Relaxed structures: P21/m Ir4Si5(10-1) on Fm-3m CoSi2(111)

1 cell of Ir4Si5(10-1) on 4 of CoSi2(111), with [010] along [10-1]; the film is strained by +3.9% and +2.2% in the plane and −2.8% along its normal. The learned potential PET-MAD placed the film on the substrate, for up to three pairs of terminations. DFT then relaxed up to 6 Å on each side of the interface, with the rest of the substrate held and the rest of the film rigid, and the same atoms of each slab alone.

The interface (16 Co, 24 Ir and 62 Si atoms), relaxed in r2SCAN+rVV10:
102
Lattice="3.7533 0 0 0 13.0017 0 0 0 40.32" pbc="T T F"
Si 3.748 2.168 6.541
Si 1.871 5.418 6.541
Si 3.748 8.669 6.541
Si 1.871 11.919 6.541
Co 1.873 3.248 7.159
Co 3.749 6.499 7.159
Co 1.873 9.749 7.159
Co 3.749 13 7.159
Si 1.873 1.083 7.935
Si 3.749 4.333 7.935
Si 1.873 7.584 7.935
Si 3.749 10.834 7.935
Si 3.75 0.001 9.459
Si 1.874 3.252 9.459
Si 3.75 6.502 9.459
Si 1.874 9.753 9.459
Co 1.87 1.084 10.232
Co 3.747 4.334 10.232
Co 1.87 7.585 10.232
Co 3.747 10.835 10.232
Si 3.75 2.168 10.999
Si 1.873 5.418 10.999
Si 3.75 8.669 10.999
Si 1.873 11.919 10.999
Si 1.848 1.133 12.546
Si 3.744 4.341 12.516
Si 1.879 7.57 12.536
Si 0.009 10.853 12.523
Co 1.868 5.388 13.307
Co 0.009 8.679 13.265
Co 1.885 11.944 13.28
Co 3.709 2.221 13.377
Si 0.015 0.032 13.997
Si 3.744 6.491 14.009
Si 1.884 9.764 14.01
Si 1.827 3.271 14.142
Si 0.015 8.666 15.493
Si 1.945 11.941 15.515
Si 1.837 5.349 15.59
Si 3.68 2.33 15.675
Co 0.098 0.07 16.268
Co 3.747 6.486 16.268
Co 1.896 9.754 16.356
Co 1.659 3.34 16.773
Si 1.891 7.487 16.813
Si 0.032 10.899 16.834
Si 1.988 1.076 16.851
Si 3.464 4.622 17.466
Si 1.11 8.962 18.449
Ir 2.937 10.28 18.949
Ir 1.266 1.414 19.034
Si 1.389 3.8 19.045
Ir 3.118 7.351 18.968
Si 1.162 12.003 18.994
Ir 3.229 4.727 20.1
Si 3.132 2.26 20.281
Si 1.268 6.716 20.403
Si 3.059 8.787 20.941
Ir 1.093 10.881 21.069
Si 1.167 0.449 21.209
Si 2.991 11.823 22.054
Ir 1.186 8.292 22.308
Si 3.125 3.77 22.403
Ir 1.271 5.39 22.429
Ir 3.058 1.261 22.558
Si 3.093 6.846 23.349
Si 1.168 10.446 23.518
Si 1.177 0.618 24.288
Ir 1.184 3.107 24.34
Ir 3.055 11.881 24.338
Ir 3.058 8.999 24.507
Si 1.182 5.523 24.806
Si 3.057 3.941 25.758
Ir 3.06 6.434 25.814
Si 1.18 8.505 25.935
Si 3.061 10.553 26.38
Ir 1.178 12.616 26.483
Si 1.181 2.108 26.551
Si 3.056 0.522 27.494
Ir 1.185 10.058 27.807
Ir 3.056 2.945 27.968
Si 3.061 5.436 28.01
Ir 1.181 7.166 27.961
Si 3.06 8.578 28.824
Si 1.179 12.246 28.949
Ir 1.183 4.815 29.74
Ir 3.054 0.628 29.83
Si 1.181 2.326 29.821
Ir 3.057 10.757 30.021
Si 1.18 7.24 30.269
Si 3.058 5.638 31.107
Ir 3.056 8.182 31.27
Si 1.18 10.18 31.4
Si 3.059 12.378 31.911
Ir 1.18 1.23 32.015
Si 1.182 3.732 31.997
Si 3.059 2.181 33.027
Ir 3.057 4.577 33.151
Ir 1.181 11.645 33.221
Si 3.057 7.046 33.417
Ir 1.179 8.786 33.38
Si 3.058 10.119 33.854

The strained slab of P21/m Ir4Si5(10-1) alone (24 Ir and 30 Si atoms), relaxed in r2SCAN+rVV10:
54
Lattice="3.7533 0 0 0 13.0017 0 0 0 28.8" pbc="T T F"
Si 1.175 8.793 6.707
Si 1.174 11.934 7.129
Ir 3.051 10.168 7.156
Ir 3.051 7.354 7.3
Ir 1.175 1.382 7.368
Si 1.175 3.792 7.556
Ir 3.051 4.732 8.486
Si 3.051 2.266 8.556
Si 1.175 6.654 8.642
Si 3.052 8.825 9.15
Ir 1.174 10.892 9.272
Si 1.174 0.382 9.452
Si 3.051 11.786 10.296
Ir 1.176 8.302 10.501
Si 3.052 3.75 10.721
Ir 1.175 5.401 10.707
Ir 3.051 1.228 10.785
Si 3.052 6.833 11.606
Si 1.175 10.429 11.763
Si 1.171 0.604 12.538
Ir 1.178 3.094 12.589
Ir 3.049 11.867 12.588
Ir 3.053 8.985 12.757
Si 1.177 5.509 13.056
Si 3.051 3.927 14.008
Ir 3.054 6.42 14.064
Si 1.175 8.492 14.184
Si 3.055 10.539 14.629
Ir 1.173 12.602 14.733
Si 1.175 2.094 14.8
Si 3.05 0.508 15.744
Ir 1.18 10.044 16.057
Ir 3.051 2.931 16.217
Ir 1.175 7.152 16.211
Si 3.056 5.422 16.259
Si 3.054 8.564 17.074
Si 1.173 12.232 17.198
Ir 1.177 4.801 17.989
Ir 3.048 0.614 18.08
Si 1.175 2.312 18.071
Ir 3.051 10.743 18.27
Si 1.175 7.226 18.519
Si 3.053 5.624 19.357
Ir 3.051 8.168 19.52
Si 1.175 10.166 19.65
Si 1.176 3.718 20.247
Si 3.053 12.364 20.161
Ir 1.175 1.216 20.265
Si 3.053 2.167 21.277
Ir 3.051 4.563 21.4
Ir 1.175 11.631 21.47
Ir 1.174 8.772 21.63
Si 3.051 7.032 21.667
Si 3.053 10.105 22.104

The interface (16 Co, 24 Ir and 62 Si atoms), relaxed in r2SCAN+rVV10:
102
Lattice="3.7533 0 0 0 13.0017 0 0 0 40.96" pbc="T T F"
Si 3.748 2.168 6.792
Si 1.871 5.418 6.792
Si 3.748 8.669 6.792
Si 1.871 11.919 6.792
Co 1.873 3.248 7.409
Co 3.749 6.499 7.409
Co 1.873 9.749 7.409
Co 3.749 13 7.409
Si 1.873 1.083 8.186
Si 3.749 4.333 8.186
Si 1.873 7.584 8.186
Si 3.749 10.834 8.186
Si 3.75 0.001 9.71
Si 1.874 3.252 9.71
Si 3.75 6.502 9.71
Si 1.874 9.753 9.71
Co 1.87 1.084 10.482
Co 3.747 4.334 10.482
Co 1.87 7.585 10.482
Co 3.747 10.835 10.482
Si 3.75 2.168 11.249
Si 1.873 5.418 11.249
Si 3.75 8.669 11.249
Si 1.873 11.919 11.249
Si 1.861 1.156 12.796
Si 3.726 4.338 12.766
Si 1.834 7.569 12.778
Si 3.708 10.862 12.779
Co 3.702 8.684 13.517
Co 1.825 11.971 13.528
Co 3.745 2.23 13.647
Co 1.843 5.371 13.571
Si 3.717 6.496 14.222
Si 1.822 9.771 14.241
Si 3.697 0.062 14.28
Si 1.867 3.243 14.44
Si 3.667 8.595 15.757
Si 1.762 12.041 15.755
Si 1.838 5.322 15.856
Si 0.002 2.224 15.952
Co 3.708 6.424 16.505
Co 1.761 9.756 16.544
Co 3.61 0.084 16.649
Si 3.644 10.934 16.848
Co 1.883 3.191 17.013
Si 1.823 7.56 17.149
Si 3.748 4.375 17.373
Si 1.723 1.003 17.607
Ir 3.527 9.643 18.725
Si 3.569 6.446 18.798
Si 3.538 12.536 18.807
Ir 1.694 7.7 19.499
Si 1.645 10.693 19.607
Si 1.585 2.578 19.69
Ir 3.434 4.181 19.784
Ir 1.645 0.165 20.11
Si 1.576 5.628 20.7
Si 3.458 9.423 21.132
Ir 3.447 2.015 21.85
Ir 1.587 10.832 21.915
Si 3.478 12.567 21.863
Ir 1.544 7.941 22.091
Si 3.458 4.397 22.192
Si 1.571 2.843 23.22
Ir 1.58 5.354 23.199
Si 3.429 7.451 23.504
Si 1.577 9.507 23.907
Ir 3.448 11.57 24.01
Si 3.451 1.062 24.078
Si 1.572 12.478 25.021
Ir 3.455 9.013 25.334
Ir 1.573 1.9 25.495
Si 1.578 4.39 25.537
Ir 3.451 6.12 25.488
Si 1.576 7.532 26.351
Si 3.449 11.2 26.476
Si 3.447 1.341 27.291
Ir 3.453 3.83 27.342
Ir 1.571 12.604 27.341
Ir 1.575 9.722 27.51
Si 3.452 6.246 27.809
Si 1.573 4.664 28.761
Ir 1.576 7.157 28.817
Si 3.45 9.229 28.937
Si 1.575 11.267 29.388
Ir 3.444 0.329 29.511
Si 3.449 2.812 29.56
Si 1.57 1.239 30.509
Ir 1.572 3.647 30.945
Ir 3.451 7.917 30.902
Ir 3.449 10.793 30.859
Si 1.576 6.115 30.977
Si 1.575 9.303 31.77
Si 3.446 12.916 32.086
Ir 3.448 5.477 32.528
Si 3.449 3.062 32.686
Ir 1.568 1.294 32.763
Ir 1.571 11.417 33.063
Si 3.447 7.809 33.222
Si 1.572 6.248 33.873
Ir 1.569 8.767 34.147
Si 3.448 10.613 34.152

The strained slab of P21/m Ir4Si5(10-1) alone (24 Ir and 30 Si atoms), relaxed in r2SCAN+rVV10:
54
Lattice="3.7533 0 0 0 13.0017 0 0 0 28.8" pbc="T T F"
Si 1.139 7.916 6.697
Ir 3.014 9.806 6.677
Si 3.015 12.329 6.963
Si 1.138 10.755 7.566
Ir 3.016 7.177 7.757
Si 1.139 2.534 8.112
Ir 3.015 4.261 8.054
Ir 1.138 0.11 8.272
Si 1.139 5.649 8.705
Si 3.015 9.252 9.067
Si 3.014 12.451 9.845
Ir 3.015 1.916 9.883
Ir 1.137 10.644 9.886
Ir 1.14 7.77 9.952
Si 3.016 4.324 10.303
Si 1.139 2.758 11.265
Ir 1.139 5.221 11.287
Si 3.017 7.325 11.427
Si 1.142 9.362 11.889
Ir 3.013 11.425 11.993
Si 3.015 0.917 12.06
Si 1.137 12.333 13.004
Ir 3.02 8.868 13.317
Ir 1.138 1.755 13.477
Si 1.143 4.245 13.519
Ir 3.015 5.975 13.471
Si 1.141 7.387 14.334
Si 3.013 11.055 14.458
Si 3.011 1.196 15.274
Ir 3.018 3.685 15.325
Ir 1.136 12.459 15.324
Ir 1.14 9.576 15.493
Si 3.017 6.101 15.791
Si 1.138 4.519 16.744
Ir 1.141 7.011 16.8
Si 3.015 9.083 16.92
Si 1.139 11.122 17.371
Ir 3.008 0.183 17.494
Si 3.014 2.667 17.543
Si 1.135 1.094 18.491
Ir 3.014 10.648 18.842
Ir 1.137 3.502 18.928
Ir 3.015 7.772 18.885
Si 1.141 5.97 18.959
Si 1.14 9.158 19.753
Si 3.01 12.771 20.069
Ir 3.013 5.332 20.51
Ir 1.133 1.148 20.746
Si 3.014 2.917 20.669
Ir 1.136 11.272 21.046
Si 3.011 7.663 21.205
Si 1.137 6.103 21.856
Ir 1.134 8.622 22.13
Si 3.013 10.468 22.135
